Relaxed structures: Fm-3m Co2MnAl(100) on Pnma Ir2Si(100)

2 cells of Co2MnAl(100) on 1 of Ir2Si(100), with [011] along [010]; the film is strained by −0.4% and −4.2% in the plane and +2.5% along its normal. The learned potential PET-MAD placed the film on the substrate, for up to three pairs of terminations. DFT then relaxed up to 6 Å on each side of the interface, with the rest of the substrate held and the rest of the film rigid, and the same atoms of each slab alone.

The interface (10 Al, 20 Co, 20 Ir, 10 Mn and 10 Si atoms), relaxed in r2SCAN+rVV10:
70
Lattice="3.9764 0 0 0 7.6457 0 0 0 40.32" pbc="T T F"
Ir 0.996 0.569 6.844
Si 0.997 2.973 6.899
Si 2.983 6.789 7.205
Ir 2.985 4.246 7.53
Ir 2.985 1.667 8.309
Ir 0.997 5.964 8.425
Si 0.994 0.666 9.307
Ir 0.995 3.304 9.332
Si 2.982 4.645 9.89
Ir 2.982 7.104 10.094
Ir 2.984 2.278 10.906
Ir 0.995 5.41 11.115
Ir 0.994 0.564 11.817
Si 0.994 3.05 12.054
Si 2.982 6.873 12.52
Ir 2.982 4.387 12.757
Ir 2.982 1.534 13.478
Ir 0.994 6.083 13.75
Ir 0.994 3.242 14.443
Si 0.994 0.762 14.639
Si 2.983 4.585 15.126
Ir 2.981 7.077 15.354
Ir 2.982 2.363 16.192
Ir 0.996 5.239 16.448
Ir 0.994 0.685 16.977
Si 0.997 2.998 17.601
Si 2.983 6.437 17.57
Ir 2.987 4.17 18.417
Ir 2.982 0.787 18.832
Ir 0.994 6.391 18.94
Al 0.994 4.351 20.353
Al 0.994 0.786 20.471
Mn 2.983 6.377 20.535
Mn 2.982 2.613 20.563
Co 2.982 0.661 21.93
Co 0.994 6.363 21.88
Co 0.994 2.61 21.993
Co 2.982 4.498 21.969
Mn 0.994 0.651 23.395
Al 2.982 2.57 23.431
Mn 0.994 4.503 23.417
Al 2.982 6.404 23.413
Co 2.982 0.658 24.856
Co 0.994 2.573 24.86
Co 2.982 4.492 24.862
Co 0.994 6.402 24.861
Al 0.994 0.664 26.314
Mn 2.982 2.576 26.314
Al 0.994 4.487 26.314
Mn 2.982 6.399 26.314
Co 2.982 0.664 27.762
Co 0.994 2.576 27.762
Co 2.982 4.487 27.762
Co 0.994 6.399 27.762
Mn 0.994 0.664 29.209
Al 2.982 2.576 29.209
Mn 0.994 4.487 29.209
Al 2.982 6.399 29.209
Co 2.982 0.664 30.656
Co 0.994 2.576 30.656
Co 2.982 4.487 30.656
Co 0.994 6.399 30.656
Al 0.994 0.664 32.103
Mn 2.982 2.576 32.103
Al 0.994 4.487 32.103
Mn 2.982 6.399 32.103
Co 2.982 0.664 33.551
Co 0.994 2.576 33.551
Co 2.982 4.487 33.551
Co 0.994 6.399 33.551

The slab of Pnma Ir2Si(100) alone (20 Ir and 10 Si atoms), relaxed in r2SCAN+rVV10:
30
Lattice="3.9764 0 0 0 7.6457 0 0 0 25.6" pbc="T T F"
Ir 0.996 0.569 6.839
Si 0.997 2.973 6.895
Si 2.983 6.789 7.201
Ir 2.985 4.246 7.526
Ir 2.985 1.667 8.305
Ir 0.997 5.964 8.421
Si 0.994 0.666 9.303
Ir 0.995 3.304 9.328
Si 2.982 4.645 9.886
Ir 2.982 7.104 10.09
Ir 2.984 2.278 10.902
Ir 0.995 5.41 11.111
Ir 0.994 0.564 11.813
Si 0.994 3.05 12.05
Si 2.982 6.873 12.515
Ir 2.982 4.387 12.752
Ir 2.982 1.534 13.474
Ir 0.994 6.156 13.724
Ir 0.994 3.239 14.421
Si 0.994 0.837 14.769
Si 2.982 4.487 15.203
Ir 2.982 7.114 15.451
Ir 2.982 2.195 16.095
Ir 0.994 5.362 16.216
Ir 0.994 0.636 17.133
Ir 2.982 4.357 17.735
Si 2.982 7.043 18.012
Si 0.994 2.997 18.162
Ir 2.982 1.753 18.662
Ir 0.994 5.991 18.685

The strained slab of Fm-3m Co2MnAl(100) alone (10 Al, 20 Co and 10 Mn atoms), relaxed in r2SCAN+rVV10:
40
Lattice="3.9764 0 0 0 7.6457 0 0 0 26.88" pbc="T T F"
Mn 2.981 2.561 6.874
Mn 2.981 6.384 6.874
Al 0.993 0.65 6.973
Al 0.993 4.473 6.973
Co 2.981 0.65 8.33
Co 0.992 2.561 8.337
Co 2.981 4.472 8.33
Co 0.992 6.384 8.337
Mn 0.993 0.65 9.815
Al 2.981 2.561 9.809
Mn 0.993 4.473 9.815
Al 2.981 6.384 9.809
Co 2.981 0.65 11.26
Co 0.993 2.561 11.261
Co 2.981 4.473 11.26
Co 0.993 6.384 11.261
Al 0.993 0.65 12.716
Mn 2.981 2.561 12.716
Al 0.993 4.473 12.716
Mn 2.981 6.384 12.716
Co 2.981 0.65 14.164
Co 0.993 2.561 14.164
Co 2.981 4.473 14.164
Co 0.993 6.384 14.164
Mn 0.993 0.65 15.611
Al 2.981 2.561 15.611
Mn 0.993 4.473 15.611
Al 2.981 6.384 15.611
Co 2.981 0.65 17.058
Co 0.993 2.561 17.058
Co 2.981 4.473 17.058
Co 0.993 6.384 17.058
Al 0.993 0.65 18.506
Mn 2.981 2.561 18.506
Al 0.993 4.473 18.506
Mn 2.981 6.384 18.506
Co 2.981 0.65 19.953
Co 0.993 2.561 19.953
Co 2.981 4.473 19.953
Co 0.993 6.384 19.953

The interface (10 Al, 20 Co, 20 Ir, 10 Mn and 10 Si atoms), relaxed in r2SCAN+rVV10:
70
Lattice="3.9764 0 0 0 7.6457 0 0 0 40.32" pbc="T T F"
Ir 0.999 5.41 6.624
Si 2.984 6.745 6.924
Ir 0.99 0.421 7.389
Si 0.999 2.892 7.378
Ir 2.988 4.162 8.024
Ir 2.985 1.65 8.869
Ir 0.998 5.936 9.095
Si 0.995 0.639 9.847
Ir 0.995 3.295 9.883
Si 2.982 4.69 10.355
Ir 2.983 7.099 10.696
Ir 2.984 2.276 11.458
Ir 0.995 5.395 11.702
Ir 0.994 0.564 12.381
Si 0.994 3.05 12.618
Si 2.982 6.873 13.083
Ir 2.982 4.387 13.32
Ir 2.982 1.568 14.055
Ir 0.994 6.09 14.298
Ir 0.994 3.283 15.034
Si 0.994 0.792 15.178
Si 2.983 4.612 15.731
Ir 2.982 7.093 15.862
Ir 2.982 2.369 16.762
Ir 0.994 5.431 17.013
Ir 0.994 0.561 17.494
Si 0.994 3.112 18.037
Si 2.983 6.67 18.181
Ir 2.983 4.368 18.827
Ir 2.983 1.152 19.221
Al 0.994 4.66 20.572
Al 0.994 0.836 20.709
Mn 2.983 6.577 20.711
Mn 2.982 2.834 20.915
Co 2.982 0.853 22.193
Co 0.994 2.795 22.244
Co 2.982 4.725 22.223
Co 0.994 6.554 22.181
Mn 0.994 0.846 23.661
Al 2.982 2.772 23.698
Mn 0.994 4.696 23.679
Al 2.982 6.61 23.683
Co 2.982 0.859 25.128
Co 0.994 2.77 25.123
Co 2.982 4.689 25.13
Co 0.994 6.599 25.13
Al 0.994 0.863 26.581
Mn 2.982 2.774 26.581
Al 0.994 4.686 26.581
Mn 2.982 6.597 26.581
Co 2.982 0.863 28.028
Co 0.994 2.774 28.028
Co 2.982 4.686 28.028
Co 0.994 6.597 28.028
Mn 0.994 0.863 29.475
Al 2.982 2.774 29.475
Mn 0.994 4.686 29.475
Al 2.982 6.597 29.475
Co 2.982 0.863 30.923
Co 0.994 2.774 30.923
Co 2.982 4.686 30.923
Co 0.994 6.597 30.923
Al 0.994 0.863 32.37
Mn 2.982 2.774 32.37
Al 0.994 4.686 32.37
Mn 2.982 6.597 32.37
Co 2.982 0.863 33.818
Co 0.994 2.774 33.818
Co 2.982 4.686 33.818
Co 0.994 6.597 33.818

The slab of Pnma Ir2Si(100) alone (20 Ir and 10 Si atoms), relaxed in r2SCAN+rVV10:
30
Lattice="3.9764 0 0 0 7.6457 0 0 0 25.6" pbc="T T F"
Ir 0.999 5.41 6.563
Si 2.984 6.745 6.863
Ir 0.99 0.421 7.327
Si 0.999 2.892 7.316
Ir 2.988 4.162 7.963
Ir 2.985 1.65 8.808
Ir 0.998 5.936 9.034
Si 0.995 0.639 9.786
Ir 0.995 3.295 9.822
Si 2.982 4.69 10.294
Ir 2.983 7.099 10.634
Ir 2.984 2.276 11.397
Ir 0.995 5.395 11.641
Ir 0.994 0.564 12.319
Si 0.994 3.05 12.556
Si 2.982 6.873 13.022
Ir 2.982 4.387 13.259
Ir 2.983 1.526 13.96
Ir 0.994 6.116 14.216
Ir 0.994 3.225 14.959
Si 0.994 0.838 15.295
Si 2.982 4.449 15.794
Ir 2.982 7.093 15.808
Ir 2.984 2.104 16.573
Ir 0.994 5.456 16.779
Ir 0.993 0.329 17.617
Ir 2.981 4.241 18.269
Si 2.982 6.726 18.284
Si 0.992 2.871 18.699
Ir 2.981 1.556 19.066

The interface (10 Al, 20 Co, 20 Ir, 10 Mn and 10 Si atoms), relaxed in r2SCAN+rVV10:
70
Lattice="3.9764 0 0 0 7.6457 0 0 0 40.32" pbc="T T F"
Ir 2.989 2.052 6.556
Si 0.998 3.178 7.333
Ir 0.998 0.497 7.493
Si 2.985 6.734 7.651
Ir 2.985 4.365 8.079
Ir 2.985 1.531 9.032
Ir 0.997 5.991 9.124
Ir 0.995 3.302 9.858
Si 0.995 0.639 10.031
Si 2.982 4.63 10.477
Ir 2.982 7.058 10.816
Ir 2.983 2.298 11.546
Ir 0.995 5.354 11.772
Ir 0.994 0.564 12.485
Si 0.994 3.05 12.722
Si 2.982 6.873 13.188
Ir 2.982 4.387 13.425
Ir 2.982 1.501 14.165
Ir 0.994 6.096 14.407
Ir 0.994 3.195 15.07
Si 0.994 0.757 15.377
Si 2.982 4.572 15.822
Ir 2.982 7.06 16.105
Ir 2.982 2.34 16.783
Ir 0.994 5.233 16.983
Ir 0.994 0.688 17.749
Si 0.994 3.002 18.219
Si 2.982 7.331 18.546
Ir 2.982 4.141 18.924
Ir 0.994 6.125 19.348
Mn 0.993 0.541 20.744
Al 2.982 2.321 20.693
Mn 0.994 4.09 20.776
Al 2.982 6.125 20.872
Co 2.982 0.459 22.233
Co 2.982 4.186 22.232
Co 0.994 6.141 22.205
Co 0.993 2.319 22.279
Al 0.993 0.393 23.689
Mn 2.982 2.318 23.709
Al 0.993 4.242 23.699
Mn 2.982 6.144 23.676
Co 2.982 0.401 25.137
Co 0.993 2.316 25.141
Co 2.982 4.234 25.138
Co 0.993 6.141 25.134
Mn 0.993 0.405 26.592
Al 2.982 2.317 26.592
Mn 0.993 4.228 26.592
Al 2.982 6.139 26.592
Co 2.982 0.405 28.039
Co 0.993 2.317 28.039
Co 2.982 4.228 28.039
Co 0.993 6.139 28.039
Al 0.993 0.405 29.487
Mn 2.982 2.317 29.487
Al 0.993 4.228 29.487
Mn 2.982 6.139 29.487
Co 2.982 0.405 30.934
Co 0.993 2.317 30.934
Co 2.982 4.228 30.934
Co 0.993 6.139 30.934
Mn 0.993 0.405 32.381
Al 2.982 2.317 32.381
Mn 0.993 4.228 32.381
Al 2.982 6.139 32.381
Co 2.982 0.405 33.829
Co 0.993 2.317 33.829
Co 2.982 4.228 33.829
Co 0.993 6.139 33.829

The slab of Pnma Ir2Si(100) alone (20 Ir and 10 Si atoms), relaxed in r2SCAN+rVV10:
30
Lattice="3.9764 0 0 0 7.6457 0 0 0 25.92" pbc="T T F"
Ir 2.989 2.052 6.563
Si 0.998 3.178 7.34
Ir 0.998 0.497 7.5
Si 2.985 6.734 7.658
Ir 2.985 4.365 8.086
Ir 2.985 1.531 9.039
Ir 0.997 5.991 9.131
Ir 0.995 3.302 9.865
Si 0.995 0.639 10.038
Si 2.982 4.63 10.484
Ir 2.982 7.058 10.823
Ir 2.983 2.298 11.553
Ir 0.995 5.354 11.779
Ir 0.994 0.564 12.492
Si 0.994 3.05 12.729
Si 2.982 6.873 13.195
Ir 2.982 4.387 13.432
Ir 2.982 1.491 14.158
Ir 0.994 6.123 14.394
Ir 0.994 3.201 15.092
Si 0.994 0.799 15.476
Si 2.982 4.49 15.864
Ir 2.982 7.085 16.109
Ir 2.982 2.192 16.773
Ir 0.994 5.303 16.913
Ir 0.994 0.558 17.852
Si 0.994 2.932 18.226
Ir 2.982 4.356 18.456
Si 2.982 7.078 18.674
Ir 0.994 5.942 19.367
